Relaxed structures: Fm-3m CaF2(110) on P4mm BaTiO3(100)

3 cells of CaF2(110) on 4 of BaTiO3(100), with [1-10] along [010]; the film is strained by +3.6% and −0.8% in the plane and −1.5% along its normal. The learned potential PET-MAD placed the film on the substrate, for up to three pairs of terminations. DFT then relaxed up to 6 Å on each side of the interface, with the rest of the substrate held and the rest of the film rigid, and the same atoms of each slab alone.

The interface (20 Ba, 30 Ca, 60 F, 60 O and 20 Ti atoms), relaxed in r2SCAN+rVV10:
190
Lattice="3.9762 0 0 0 16.1516 0 0 0 50.4" pbc="T T F"
Ba 0.01 0.02 6.731
O 1.981 1.968 6.686
Ba 0.01 4.058 6.731
O 1.981 6.006 6.686
Ba 0.01 8.096 6.731
O 1.981 10.044 6.686
Ba 0.01 12.134 6.731
O 1.981 14.082 6.686
O 3.968 1.98 8.596
Ti 2.004 2.074 8.579
O 1.986 3.969 8.588
O 3.968 6.018 8.596
Ti 2.004 6.112 8.579
O 1.986 8.007 8.588
O 3.968 10.056 8.596
Ti 2.004 10.15 8.579
O 1.986 12.045 8.588
O 3.968 14.093 8.596
Ti 2.004 14.188 8.579
O 1.986 16.083 8.588
Ba 0.004 0.014 10.636
O 1.986 1.972 10.626
Ba 0.004 4.052 10.636
O 1.986 6.01 10.626
Ba 0.004 8.089 10.636
O 1.986 10.048 10.626
Ba 0.004 12.127 10.636
O 1.986 14.086 10.626
O 0 1.974 12.596
Ti 1.988 2.087 12.596
O 1.988 3.953 12.596
O 0 6.012 12.596
Ti 1.988 6.125 12.596
O 1.988 7.991 12.596
O 0 10.05 12.596
Ti 1.988 10.163 12.596
O 1.988 12.029 12.596
O 0 14.088 12.596
Ti 1.988 14.201 12.596
O 1.988 16.067 12.596
Ba 0 0.013 14.584
O 1.988 1.974 14.584
Ba 0 4.051 14.584
O 1.988 6.012 14.584
Ba 0 8.088 14.584
O 1.988 10.05 14.584
Ba 0 12.126 14.584
O 1.988 14.088 14.584
O 0 1.974 16.572
Ti 1.988 2.087 16.572
O 1.988 3.953 16.572
O 0 6.012 16.572
Ti 1.988 6.125 16.572
O 1.988 7.991 16.572
O 0 10.05 16.572
Ti 1.988 10.163 16.572
O 1.988 12.029 16.572
O 0 14.088 16.572
Ti 1.988 14.201 16.572
O 1.988 16.067 16.572
Ba 0 0.013 18.561
O 1.988 1.974 18.561
Ba 0 4.051 18.561
O 1.988 6.012 18.561
Ba 0 8.088 18.561
O 1.988 10.05 18.561
Ba 0 12.126 18.561
O 1.988 14.088 18.561
Ti 2.046 2.082 20.528
O 1.992 3.93 20.527
O 0.034 6.029 20.527
Ti 1.94 6.165 20.521
O 2.005 8.002 20.528
Ti 1.925 10.168 20.548
O 1.986 16.056 20.549
O 3.945 1.961 20.55
O 0.041 10.046 20.565
O 2.002 12.008 20.558
O 0.034 14.083 20.563
Ti 1.924 14.216 20.567
O 1.974 1.95 22.532
Ba 0.01 4.076 22.479
O 2.009 6.033 22.487
Ba 3.962 0.012 22.621
Ba 3.96 8.106 22.604
O 2 10.012 22.583
Ba 3.958 12.129 22.572
O 1.996 14.083 22.564
O 2.009 3.989 24.247
Ti 2.023 2.251 24.424
Ti 1.923 6.093 24.409
O 2.019 11.967 24.435
O 0.059 6.026 24.526
O 2.034 7.909 24.506
Ti 1.921 10.165 24.524
Ti 1.928 14.226 24.532
O 1.982 15.994 24.5
O 3.952 1.966 24.583
O 0.066 10.063 24.683
O 0.042 13.963 24.651
F 2.021 5.596 26.39
Ca 3.974 12.119 26.422
F 1.974 2.503 26.455
F 2.01 13.56 26.503
F 2.023 10.64 26.577
Ca 0.006 1.111 26.805
Ca 3.951 7.036 26.758
F 1.994 0.11 27.082
F 1.964 7.988 27.111
F 3.975 2.718 28.431
Ca 1.991 4.077 28.381
F 0.007 5.431 28.404
F 0.01 13.427 28.437
F 0.011 10.854 28.471
Ca 1.986 9.516 28.641
Ca 1.996 14.748 28.623
F 3.965 8.246 28.742
F 0.006 16.029 28.747
F 1.99 2.735 30.349
F 1.993 5.392 30.343
Ca 0.003 1.379 30.446
Ca 0.003 6.752 30.438
Ca 0.006 12.139 30.425
F 1.993 0.061 30.494
F 1.986 8.06 30.504
F 1.994 10.845 30.475
F 1.994 13.438 30.463
F 0.004 0.009 32.324
F 0.004 2.738 32.323
Ca 1.992 4.066 32.324
F 0.004 5.393 32.324
F 0.004 8.122 32.323
Ca 1.992 9.45 32.324
F 0.004 10.777 32.324
F 0.004 13.506 32.323
Ca 1.992 14.833 32.324
F 1.992 0.046 34.214
Ca 0.004 1.374 34.215
F 1.992 2.701 34.215
F 1.992 5.43 34.214
Ca 0.004 6.758 34.215
F 1.992 8.085 34.215
F 1.992 10.814 34.214
Ca 0.004 12.142 34.215
F 1.992 13.469 34.215
F 0.004 0.009 36.106
F 0.004 2.738 36.105
Ca 1.992 4.066 36.105
F 0.004 5.393 36.106
F 0.004 8.122 36.105
Ca 1.992 9.45 36.105
F 0.004 10.777 36.106
F 0.004 13.506 36.105
Ca 1.992 14.833 36.105
F 1.992 0.046 37.996
Ca 0.004 1.374 37.996
F 1.992 2.701 37.996
F 1.992 5.43 37.996
Ca 0.004 6.758 37.996
F 1.992 8.085 37.996
F 1.992 10.814 37.996
Ca 0.004 12.142 37.996
F 1.992 13.469 37.996
F 0.005 0.013 39.898
F 0.006 2.733 39.899
Ca 1.992 4.065 39.861
F 0.005 5.397 39.898
F 0.006 8.117 39.899
Ca 1.992 9.449 39.861
F 0.005 10.781 39.898
F 0.006 13.501 39.899
Ca 1.992 14.833 39.861
F 1.995 0.055 41.751
F 1.995 2.692 41.752
F 1.995 5.439 41.751
F 1.995 8.076 41.752
F 1.995 10.823 41.751
F 1.995 13.46 41.752
Ca 0.005 1.373 41.854
Ca 0.005 6.757 41.854
Ca 0.005 12.141 41.854
Ca 1.995 4.064 43.503
Ca 1.995 9.448 43.503
Ca 1.995 14.832 43.503
F 0.007 2.797 43.68
F 0.007 5.328 43.673
F 0.007 8.181 43.68
F 0.007 10.712 43.673
F 0.007 13.565 43.68
F 0.007 16.096 43.673

The strained slab of Fm-3m CaF2(110) alone (30 Ca and 60 F atoms), relaxed in r2SCAN+rVV10:
90
Lattice="3.9762 0 0 0 16.1516 0 0 0 30.24" pbc="T T F"
F 1.993 0.111 6.623
F 1.994 2.649 6.624
F 1.993 5.494 6.623
F 1.994 8.033 6.624
F 1.993 10.878 6.623
F 1.994 13.417 6.624
Ca 0.005 1.38 6.774
Ca 0.005 6.764 6.774
Ca 0.005 12.148 6.774
Ca 1.993 4.072 8.437
Ca 1.993 9.456 8.437
Ca 1.993 14.84 8.437
F 0.005 0.012 8.531
F 0.005 2.75 8.531
F 0.005 5.396 8.531
F 0.005 8.134 8.531
F 0.005 10.78 8.531
F 0.005 13.518 8.531
F 1.993 0.051 10.388
Ca 0.004 1.381 10.421
F 1.993 2.711 10.388
F 1.993 5.435 10.388
Ca 0.004 6.765 10.421
F 1.993 8.095 10.388
F 1.993 10.819 10.388
Ca 0.004 12.149 10.421
F 1.993 13.479 10.388
F 0.004 0.017 12.283
F 0.004 2.746 12.282
Ca 1.992 4.073 12.283
F 0.004 5.401 12.283
F 0.004 8.13 12.282
Ca 1.992 9.457 12.283
F 0.004 10.784 12.283
F 0.004 13.513 12.282
Ca 1.992 14.841 12.283
F 1.993 0.054 14.173
Ca 0.004 1.381 14.173
F 1.992 2.709 14.174
F 1.993 5.438 14.173
Ca 0.004 6.765 14.173
F 1.992 8.092 14.174
F 1.993 10.821 14.173
Ca 0.004 12.149 14.173
F 1.992 13.476 14.174
F 0.004 0.017 16.064
F 0.004 2.746 16.064
Ca 1.992 4.073 16.064
F 0.004 5.401 16.064
F 0.004 8.13 16.064
Ca 1.992 9.457 16.064
F 0.004 10.784 16.064
F 0.004 13.513 16.064
Ca 1.992 14.841 16.064
F 1.993 0.054 17.955
Ca 0.004 1.381 17.955
F 1.992 2.709 17.955
F 1.993 5.438 17.955
Ca 0.004 6.765 17.955
F 1.992 8.092 17.955
F 1.993 10.821 17.955
Ca 0.004 12.149 17.955
F 1.992 13.476 17.955
Ca 1.993 4.073 19.82
Ca 1.993 9.457 19.82
Ca 1.993 14.841 19.82
F 0.005 0.02 19.857
F 0.006 2.741 19.858
F 0.005 5.404 19.857
F 0.006 8.124 19.858
F 0.005 10.788 19.857
F 0.006 13.508 19.858
F 1.996 0.062 21.71
F 1.995 2.7 21.711
F 1.996 5.446 21.71
F 1.995 8.084 21.711
F 1.996 10.83 21.71
F 1.995 13.467 21.711
Ca 0.006 1.381 21.813
Ca 0.006 6.764 21.813
Ca 0.006 12.148 21.813
Ca 1.995 4.072 23.462
Ca 1.995 9.456 23.462
Ca 1.995 14.839 23.462
F 0.007 2.805 23.639
F 0.008 5.336 23.632
F 0.007 8.189 23.639
F 0.008 10.72 23.632
F 0.007 13.573 23.639
F 0.008 16.103 23.632

The interface (20 Ba, 30 Ca, 60 F, 60 O and 20 Ti atoms), relaxed in r2SCAN+rVV10:
190
Lattice="3.9762 0 0 0 16.1516 0 0 0 51.2" pbc="T T F"
O 0.096 1.929 6.9
O 2.035 3.887 6.922
O 0.096 5.967 6.9
O 2.035 7.925 6.922
O 0.096 10.005 6.9
O 2.035 11.963 6.922
O 0.096 14.043 6.9
O 2.035 16.001 6.922
Ti 1.912 2.096 7.032
Ti 1.912 6.134 7.032
Ti 1.912 10.172 7.032
Ti 1.912 14.21 7.032
Ba 3.957 0.009 8.833
Ba 3.957 4.047 8.833
Ba 3.957 8.084 8.833
Ba 3.957 12.122 8.833
O 2.011 1.966 8.912
O 2.011 6.004 8.912
O 2.011 10.042 8.912
O 2.011 14.08 8.912
O 0.048 1.962 10.9
Ti 1.919 2.101 10.917
O 2.007 3.935 10.902
O 0.048 6 10.9
Ti 1.919 6.139 10.917
O 2.007 7.973 10.902
O 0.048 10.038 10.9
Ti 1.919 10.177 10.917
O 2.007 12.011 10.902
O 0.048 14.076 10.9
Ti 1.919 14.215 10.917
O 2.007 16.049 10.902
Ba 0 0.013 12.886
O 1.988 1.974 12.886
Ba 0 4.051 12.886
O 1.988 6.012 12.886
Ba 0 8.088 12.886
O 1.988 10.05 12.886
Ba 0 12.126 12.886
O 1.988 14.088 12.886
O 0 1.974 14.874
Ti 1.988 2.087 14.874
O 1.988 3.953 14.874
O 0 6.012 14.874
Ti 1.988 6.125 14.874
O 1.988 7.991 14.874
O 0 10.05 14.874
Ti 1.988 10.163 14.874
O 1.988 12.029 14.874
O 0 14.088 14.874
Ti 1.988 14.201 14.874
O 1.988 16.067 14.874
Ba 0 0.013 16.862
O 1.988 1.974 16.862
Ba 0 4.051 16.862
O 1.988 6.012 16.862
Ba 0 8.088 16.862
O 1.988 10.05 16.862
Ba 0 12.126 16.862
O 1.988 14.088 16.862
O 0 1.974 18.85
Ti 1.988 2.087 18.85
O 1.988 3.953 18.85
O 0 6.012 18.85
Ti 1.988 6.125 18.85
O 1.988 7.991 18.85
O 0 10.05 18.85
Ti 1.988 10.163 18.85
O 1.988 12.029 18.85
O 0 14.088 18.85
Ti 1.988 14.201 18.85
O 1.988 16.067 18.85
Ba 3.974 0.033 20.782
O 1.988 10.02 20.838
Ba 3.975 12.114 20.768
O 1.989 14.075 20.764
O 1.994 2.008 20.859
Ba 3.968 4.079 20.877
O 1.995 6.021 20.887
Ba 3.968 8.054 20.861
O 1.989 12.053 22.73
O 0.003 14.102 22.706
O 0.004 10.08 22.832
Ti 1.978 10.193 22.84
Ti 1.985 14.192 22.752
O 1.993 16.082 22.75
O 0.025 1.965 22.866
Ti 1.951 2.043 22.879
O 1.999 3.932 22.985
O 0.043 6.018 22.97
Ti 1.921 6.134 23.018
O 1.993 8.017 22.967
Ba 3.975 12.227 24.597
O 1.989 14.066 24.619
Ba 3.973 16.028 24.611
Ba 3.963 8.29 24.846
O 1.987 10.265 24.816
O 1.996 1.78 24.861
Ba 3.962 3.897 24.859
O 2.006 6.043 24.962
F 0.001 2.221 27.228
F 3.975 10.111 27.219
F 3.976 12.694 27.213
F 0.001 15.781 27.225
Ca 1.989 1.012 27.265
F 0.002 4.876 27.315
Ca 1.99 6.131 27.297
F 0.002 7.416 27.316
Ca 1.987 11.323 27.299
Ca 0.001 14.241 28.982
Ca 0.001 8.808 29.144
F 1.988 12.867 29.056
F 1.989 15.595 29.055
F 1.989 2.188 29.162
Ca 0.002 3.499 29.156
F 1.99 4.795 29.166
F 1.989 7.514 29.155
F 1.988 10.127 29.163
Ca 1.989 0.748 31.001
F 0.001 2.096 31.014
F 0.001 4.845 31.033
Ca 1.989 6.161 31.037
F 0.001 7.481 31.03
F 0 10.224 31.008
Ca 1.988 11.572 31.006
F 0 12.891 30.97
F 0.001 15.582 30.971
F 1.989 2.143 32.894
Ca 0.001 3.47 32.894
F 1.989 4.798 32.894
F 1.989 7.527 32.894
Ca 0.001 8.854 32.894
F 1.989 10.182 32.894
F 1.989 12.911 32.894
Ca 0.001 14.238 32.894
F 1.989 15.566 32.894
Ca 1.989 0.778 34.785
F 0 2.106 34.785
F 0.001 4.835 34.785
Ca 1.989 6.162 34.785
F 0 7.49 34.785
F 0.001 10.219 34.785
Ca 1.989 11.546 34.785
F 0 12.874 34.785
F 0.001 15.602 34.785
F 1.989 2.143 36.675
Ca 0.001 3.47 36.676
F 1.989 4.798 36.676
F 1.989 7.527 36.675
Ca 0.001 8.854 36.676
F 1.989 10.182 36.676
F 1.989 12.911 36.675
Ca 0.001 14.238 36.676
F 1.989 15.566 36.676
Ca 1.989 0.778 38.567
F 0 2.106 38.567
F 0.001 4.835 38.566
Ca 1.989 6.162 38.567
F 0 7.49 38.567
F 0.001 10.219 38.566
Ca 1.989 11.546 38.567
F 0 12.874 38.567
F 0.001 15.602 38.566
Ca 0.001 3.47 40.431
Ca 0.001 8.854 40.431
Ca 0.001 14.238 40.431
F 1.991 2.138 40.469
F 1.99 4.801 40.469
F 1.991 7.522 40.469
F 1.99 10.185 40.469
F 1.991 12.906 40.469
F 1.99 15.569 40.469
F 0.003 2.097 42.322
F 0.004 4.843 42.322
F 0.003 7.481 42.322
F 0.004 10.227 42.322
F 0.003 12.865 42.322
F 0.004 15.611 42.322
Ca 1.99 0.778 42.424
Ca 1.99 6.162 42.424
Ca 1.99 11.546 42.424
Ca 0.004 3.469 44.073
Ca 0.004 8.853 44.073
Ca 0.004 14.237 44.073
F 1.992 4.733 44.243
F 1.992 10.117 44.243
F 1.992 15.501 44.243
F 1.992 2.202 44.251
F 1.992 7.586 44.251
F 1.992 12.97 44.251
